Relaxed structures from a DFT study of cyclo[CH2CH2CH2CH2CH2] adsorbed on Al-terminated Al3Ti(110)

They can include metastable forms and reference structures, such as a clean host or a free molecule. Learned potentials proposed many of the starting structures, and made any amorphous part.

A slab (Al66C5H10Ti18), relaxed in rev-vdW-DF2 with the first 48 atoms held:
99
Lattice="10.842 0 0 -2.7105 12.9145 0 0 0 25" pbc="T T F"
Al 1.355 2.152 6
Al 4.066 2.152 6
Al 6.776 2.152 6
Al 9.487 2.152 6
Al -1.355 6.457 6
Al 1.355 6.457 6
Al 4.066 6.457 6
Al 6.776 6.457 6
Al -1.355 10.762 6
Al 1.355 10.762 6
Al 4.066 10.762 6
Al 6.776 10.762 6
Al 0 0 7.355
Ti 2.711 0 7.355
Al 5.421 0 7.355
Ti 8.132 0 7.355
Ti 0 4.305 7.355
Al 2.71 4.305 7.355
Ti 5.421 4.305 7.355
Al 8.132 4.305 7.355
Al 0 8.61 7.355
Ti 2.711 8.61 7.355
Al 5.421 8.61 7.355
Ti 8.131 8.61 7.355
Al 1.355 2.152 8.71
Al 4.066 2.152 8.71
Al 6.776 2.152 8.71
Al 9.487 2.152 8.71
Al -1.355 6.457 8.71
Al 1.355 6.457 8.71
Al 4.066 6.457 8.71
Al 6.776 6.457 8.71
Al -1.355 10.762 8.71
Al 1.355 10.762 8.71
Al 4.066 10.762 8.71
Al 6.776 10.762 8.71
Ti 0 0 10.066
Al 2.711 0 10.066
Ti 5.421 0 10.066
Al 8.132 0 10.066
Al 0 4.305 10.066
Ti 2.71 4.305 10.066
Al 5.421 4.305 10.066
Ti 8.132 4.305 10.066
Ti 0 8.61 10.066
Al 2.711 8.61 10.066
Ti 5.421 8.61 10.066
Al 8.131 8.61 10.066
Al 1.355 2.152 11.403
Al 4.066 2.153 11.41
Al 6.776 2.152 11.409
Al 9.486 2.151 11.401
Al -1.355 6.458 11.406
Al 1.355 6.458 11.407
Al 4.066 6.457 11.409
Al 6.776 6.457 11.41
Al -1.355 10.762 11.409
Al 1.355 10.762 11.408
Al 4.066 10.762 11.408
Al 6.776 10.761 11.409
Ti 2.711 -0.001 12.781
Ti 8.131 -0.001 12.781
Ti 0 4.303 12.778
Ti 5.421 4.305 12.785
Ti 2.71 8.61 12.783
Ti 8.131 8.61 12.783
Al 5.421 0.001 12.963
Al 2.709 4.305 12.965
Al 8.133 4.305 12.964
Al 0 8.613 12.962
Al 5.421 8.608 12.963
Al -2.71 12.909 12.963
Al 9.486 2.147 14.049
Al 1.355 2.148 14.052
Al 4.065 2.152 14.065
Al 6.776 2.153 14.063
Al -1.355 6.461 14.057
Al 1.355 6.461 14.058
Al 4.065 6.457 14.064
Al 6.777 6.456 14.066
Al -1.355 10.762 14.065
Al 1.355 10.763 14.062
Al 4.066 10.762 14.062
Al 6.776 10.761 14.063
H 9.277 4.306 16.307
H 1.12 4.43 16.37
H 9.537 2.019 16.927
H 1.074 2.131 17.006
C 9.406 4.17 17.397
H -0.33 6.083 17.448
C 0.959 4.287 17.455
C 9.893 2.735 17.689
C 0.603 2.812 17.737
H 8.439 4.399 17.869
C -0.291 5.069 17.878
H 1.876 4.612 17.967
H 9.495 2.379 18.652
H 0.973 2.508 18.727
H -0.323 5.174 18.976

A slab (Al66C5H10Ti18), relaxed in rev-vdW-DF2 with the first 48 atoms held:
99
Lattice="10.842 0 0 -2.7105 12.9145 0 0 0 25" pbc="T T F"
Al 1.355 2.152 6
Al 4.066 2.152 6
Al 6.776 2.152 6
Al 9.487 2.152 6
Al -1.355 6.457 6
Al 1.355 6.457 6
Al 4.066 6.457 6
Al 6.776 6.457 6
Al -1.355 10.762 6
Al 1.355 10.762 6
Al 4.066 10.762 6
Al 6.776 10.762 6
Al 0 0 7.355
Ti 2.711 0 7.355
Al 5.421 0 7.355
Ti 8.132 0 7.355
Ti 0 4.305 7.355
Al 2.71 4.305 7.355
Ti 5.421 4.305 7.355
Al 8.132 4.305 7.355
Al 0 8.61 7.355
Ti 2.711 8.61 7.355
Al 5.421 8.61 7.355
Ti 8.131 8.61 7.355
Al 1.355 2.152 8.71
Al 4.066 2.152 8.71
Al 6.776 2.152 8.71
Al 9.487 2.152 8.71
Al -1.355 6.457 8.71
Al 1.355 6.457 8.71
Al 4.066 6.457 8.71
Al 6.776 6.457 8.71
Al -1.355 10.762 8.71
Al 1.355 10.762 8.71
Al 4.066 10.762 8.71
Al 6.776 10.762 8.71
Ti 0 0 10.066
Al 2.711 0 10.066
Ti 5.421 0 10.066
Al 8.132 0 10.066
Al 0 4.305 10.066
Ti 2.71 4.305 10.066
Al 5.421 4.305 10.066
Ti 8.132 4.305 10.066
Ti 0 8.61 10.066
Al 2.711 8.61 10.066
Ti 5.421 8.61 10.066
Al 8.131 8.61 10.066
Al 1.355 2.152 11.408
Al 4.066 2.153 11.409
Al 6.776 2.153 11.409
Al 9.487 2.152 11.409
Al -1.355 6.457 11.409
Al 1.355 6.457 11.409
Al 4.066 6.457 11.405
Al 6.776 6.457 11.408
Al -1.356 10.762 11.41
Al 1.355 10.763 11.405
Al 4.066 10.763 11.402
Al 6.776 10.763 11.409
Ti 2.71 0 12.783
Ti 8.132 0.001 12.782
Ti 0 4.305 12.783
Ti 5.421 4.305 12.783
Ti 2.71 8.611 12.781
Ti 8.131 8.61 12.782
Al 0 0 12.963
Al 5.421 0.003 12.964
Al 2.71 4.304 12.963
Al 8.132 4.305 12.963
Al 0 8.609 12.962
Al 5.42 8.609 12.963
Al 1.355 2.152 14.062
Al 4.065 2.154 14.064
Al 6.776 2.153 14.062
Al 9.486 2.152 14.062
Al -1.356 6.459 14.064
Al 1.355 6.458 14.063
Al 4.065 6.457 14.056
Al 6.776 6.458 14.062
Al -1.357 10.761 14.065
Al 1.353 10.763 14.054
Al 4.066 10.764 14.052
Al 6.776 10.762 14.062
H 5.439 8.59 16.246
H 2.497 8.809 16.584
H 3.646 10.809 16.744
H 3.85 6.907 17.109
C 5.368 8.5 17.347
C 2.978 8.89 17.573
H 5.901 10.639 17.552
C 4.059 7.797 17.727
H 6.268 7.97 17.692
C 3.727 10.246 17.695
C 5.203 9.893 17.965
H 2.181 8.786 18.323
H 3.303 10.899 18.471
H 4.115 7.455 18.774
H 5.388 9.838 19.051

A slab (Al66C5H10Ti18), relaxed in rev-vdW-DF2 with the first 48 atoms held:
99
Lattice="10.842 0 0 -2.7105 12.9145 0 0 0 25" pbc="T T F"
Al 1.355 2.152 6
Al 4.066 2.152 6
Al 6.776 2.152 6
Al 9.487 2.152 6
Al -1.355 6.457 6
Al 1.355 6.457 6
Al 4.066 6.457 6
Al 6.776 6.457 6
Al -1.355 10.762 6
Al 1.355 10.762 6
Al 4.066 10.762 6
Al 6.776 10.762 6
Al 0 0 7.355
Ti 2.711 0 7.355
Al 5.421 0 7.355
Ti 8.132 0 7.355
Ti 0 4.305 7.355
Al 2.71 4.305 7.355
Ti 5.421 4.305 7.355
Al 8.132 4.305 7.355
Al 0 8.61 7.355
Ti 2.711 8.61 7.355
Al 5.421 8.61 7.355
Ti 8.131 8.61 7.355
Al 1.355 2.152 8.71
Al 4.066 2.152 8.71
Al 6.776 2.152 8.71
Al 9.487 2.152 8.71
Al -1.355 6.457 8.71
Al 1.355 6.457 8.71
Al 4.066 6.457 8.71
Al 6.776 6.457 8.71
Al -1.355 10.762 8.71
Al 1.355 10.762 8.71
Al 4.066 10.762 8.71
Al 6.776 10.762 8.71
Ti 0 0 10.066
Al 2.711 0 10.066
Ti 5.421 0 10.066
Al 8.132 0 10.066
Al 0 4.305 10.066
Ti 2.71 4.305 10.066
Al 5.421 4.305 10.066
Ti 8.132 4.305 10.066
Ti 0 8.61 10.066
Al 2.711 8.61 10.066
Ti 5.421 8.61 10.066
Al 8.131 8.61 10.066
Al 1.355 2.152 11.409
Al 4.065 2.152 11.41
Al 6.776 2.153 11.403
Al 9.487 2.153 11.403
Al -1.355 6.458 11.408
Al 1.355 6.457 11.408
Al 4.066 6.457 11.408
Al 6.776 6.457 11.409
Al -1.355 10.762 11.41
Al 1.355 10.762 11.409
Al 4.066 10.761 11.406
Al 6.777 10.761 11.405
Ti 2.711 0 12.785
Ti 8.132 0.001 12.778
Ti 0 4.305 12.782
Ti 5.421 4.305 12.782
Ti 2.71 8.609 12.782
Ti 8.132 8.609 12.783
Al 5.423 -0.001 12.964
Al 10.841 -0.001 12.965
Al 2.71 4.303 12.963
Al 8.132 4.308 12.963
Al 0 8.611 12.963
Al 5.421 8.605 12.962
Al 1.355 2.152 14.064
Al 4.066 2.152 14.065
Al 6.776 2.156 14.052
Al 9.487 2.156 14.053
Al -1.355 6.458 14.062
Al 1.355 6.457 14.062
Al 4.066 6.456 14.062
Al 6.776 6.457 14.065
Al -1.356 10.762 14.065
Al 1.356 10.763 14.064
Al 4.066 10.757 14.057
Al 6.775 10.757 14.055
H 6.781 12.729 16.336
H 4.093 12.817 16.342
H 9.36 2.101 16.948
H 6.981 2.182 17.055
C 6.947 0.009 17.433
H 5.391 11.037 17.421
C 6.635 12.865 17.424
C 8.957 1.416 17.715
C 7.404 1.446 17.76
C 5.416 12.045 17.867
H 7.57 12.562 17.918
H 3.285 12.655 17.916
H 9.379 1.748 18.675
H 7.055 1.739 18.762
H 5.416 11.921 18.964

A slab (Al66C5H10Ti18), relaxed in rev-vdW-DF2 with the first 48 atoms held:
99
Lattice="10.842 0 0 -2.7105 12.9145 0 0 0 25" pbc="T T F"
Al 1.355 2.152 6
Al 4.066 2.152 6
Al 6.776 2.152 6
Al 9.487 2.152 6
Al -1.355 6.457 6
Al 1.355 6.457 6
Al 4.066 6.457 6
Al 6.776 6.457 6
Al -1.355 10.762 6
Al 1.355 10.762 6
Al 4.066 10.762 6
Al 6.776 10.762 6
Al 0 0 7.355
Ti 2.711 0 7.355
Al 5.421 0 7.355
Ti 8.132 0 7.355
Ti 0 4.305 7.355
Al 2.71 4.305 7.355
Ti 5.421 4.305 7.355
Al 8.132 4.305 7.355
Al 0 8.61 7.355
Ti 2.711 8.61 7.355
Al 5.421 8.61 7.355
Ti 8.131 8.61 7.355
Al 1.355 2.152 8.71
Al 4.066 2.152 8.71
Al 6.776 2.152 8.71
Al 9.487 2.152 8.71
Al -1.355 6.457 8.71
Al 1.355 6.457 8.71
Al 4.066 6.457 8.71
Al 6.776 6.457 8.71
Al -1.355 10.762 8.71
Al 1.355 10.762 8.71
Al 4.066 10.762 8.71
Al 6.776 10.762 8.71
Ti 0 0 10.066
Al 2.711 0 10.066
Ti 5.421 0 10.066
Al 8.132 0 10.066
Al 0 4.305 10.066
Ti 2.71 4.305 10.066
Al 5.421 4.305 10.066
Ti 8.132 4.305 10.066
Ti 0 8.61 10.066
Al 2.711 8.61 10.066
Ti 5.421 8.61 10.066
Al 8.131 8.61 10.066
Al 1.355 2.152 11.409
Al 4.066 2.153 11.409
Al 6.776 2.153 11.402
Al 9.487 2.153 11.406
Al -1.355 6.457 11.408
Al 1.355 6.457 11.408
Al 4.066 6.457 11.408
Al 6.776 6.457 11.409
Al -1.355 10.762 11.41
Al 1.355 10.762 11.407
Al 4.066 10.761 11.405
Al 6.776 10.762 11.408
Ti 2.711 0 12.782
Ti 8.131 0.001 12.781
Ti 0 4.305 12.783
Ti 5.421 4.305 12.782
Ti 2.71 8.61 12.782
Ti 8.132 8.61 12.783
Al 0 -0.001 12.962
Al 5.421 -0.001 12.963
Al 2.711 4.304 12.963
Al 8.131 4.306 12.965
Al 0 8.61 12.962
Al 5.421 8.608 12.963
Al 1.356 2.151 14.064
Al 4.066 2.152 14.063
Al 6.776 2.153 14.053
Al 9.489 2.153 14.057
Al -1.355 6.458 14.062
Al 1.355 6.457 14.062
Al 4.066 6.456 14.062
Al 6.776 6.457 14.064
Al -1.355 10.763 14.065
Al 1.355 10.762 14.059
Al 4.066 10.76 14.056
Al 6.776 10.762 14.061
H 2.649 12.805 16.247
H 8.322 0.182 16.602
H 7.084 2.13 16.743
H 4.292 11.159 17.075
C 2.728 12.702 17.346
C 7.819 0.241 17.582
H 4.843 1.906 17.587
C 7.029 1.573 17.7
C 4.058 12.03 17.711
H 1.844 12.141 17.688
C 5.567 1.176 17.982
H 8.604 0.156 18.347
H 7.438 2.247 18.466
H 4.012 11.663 18.75
H 5.397 1.101 19.069

A slab (Al66C5H10Ti18), relaxed in rev-vdW-DF2 with the first 48 atoms held:
99
Lattice="10.842 0 0 -2.7105 12.9145 0 0 0 25" pbc="T T F"
Al 1.355 2.152 6
Al 4.066 2.152 6
Al 6.776 2.152 6
Al 9.487 2.152 6
Al -1.355 6.457 6
Al 1.355 6.457 6
Al 4.066 6.457 6
Al 6.776 6.457 6
Al -1.355 10.762 6
Al 1.355 10.762 6
Al 4.066 10.762 6
Al 6.776 10.762 6
Al 0 0 7.355
Ti 2.711 0 7.355
Al 5.421 0 7.355
Ti 8.132 0 7.355
Ti 0 4.305 7.355
Al 2.71 4.305 7.355
Ti 5.421 4.305 7.355
Al 8.132 4.305 7.355
Al 0 8.61 7.355
Ti 2.711 8.61 7.355
Al 5.421 8.61 7.355
Ti 8.131 8.61 7.355
Al 1.355 2.152 8.71
Al 4.066 2.152 8.71
Al 6.776 2.152 8.71
Al 9.487 2.152 8.71
Al -1.355 6.457 8.71
Al 1.355 6.457 8.71
Al 4.066 6.457 8.71
Al 6.776 6.457 8.71
Al -1.355 10.762 8.71
Al 1.355 10.762 8.71
Al 4.066 10.762 8.71
Al 6.776 10.762 8.71
Ti 0 0 10.066
Al 2.711 0 10.066
Ti 5.421 0 10.066
Al 8.132 0 10.066
Al 0 4.305 10.066
Ti 2.71 4.305 10.066
Al 5.421 4.305 10.066
Ti 8.132 4.305 10.066
Ti 0 8.61 10.066
Al 2.711 8.61 10.066
Ti 5.421 8.61 10.066
Al 8.131 8.61 10.066
Al 1.355 2.153 11.406
Al 4.066 2.153 11.406
Al 6.776 2.152 11.409
Al 9.487 2.152 11.41
Al -1.355 6.457 11.408
Al 1.355 6.457 11.409
Al 4.066 6.458 11.408
Al 6.776 6.457 11.408
Al -1.356 10.761 11.402
Al 1.355 10.762 11.404
Al 4.066 10.762 11.41
Al 6.776 10.762 11.409
Ti 8.132 0 12.784
Ti 0 4.305 12.783
Ti 5.421 4.305 12.783
Ti 2.711 8.61 12.782
Ti 8.131 8.609 12.781
Ti 0 12.913 12.778
Al 0.001 0 12.964
Al 5.42 0 12.966
Al 2.71 4.308 12.962
Al 8.132 4.304 12.963
Al 0 8.605 12.963
Al 5.421 8.611 12.963
Al -1.356 10.757 14.049
Al 1.355 2.156 14.058
Al 4.065 2.156 14.058
Al 6.776 2.152 14.064
Al 9.488 2.151 14.066
Al -1.356 6.456 14.062
Al 1.355 6.457 14.065
Al 4.066 6.458 14.062
Al 6.776 6.458 14.062
Al 1.355 10.758 14.054
Al 4.066 10.762 14.065
Al 6.777 10.762 14.064
H -1.526 12.811 16.301
H 3.849 0.243 16.397
H -1.133 10.548 16.982
H 1.229 10.863 16.999
H 2.259 1.776 17.447
C -1.409 12.698 17.396
C 3.681 0.083 17.479
C -0.821 11.309 17.719
C 0.722 11.498 17.747
H -2.399 12.861 17.847
C 2.37 0.77 17.883
H 4.563 0.474 18.008
H -1.183 10.958 18.697
H 1.129 11.204 18.727
H 2.317 0.879 18.98
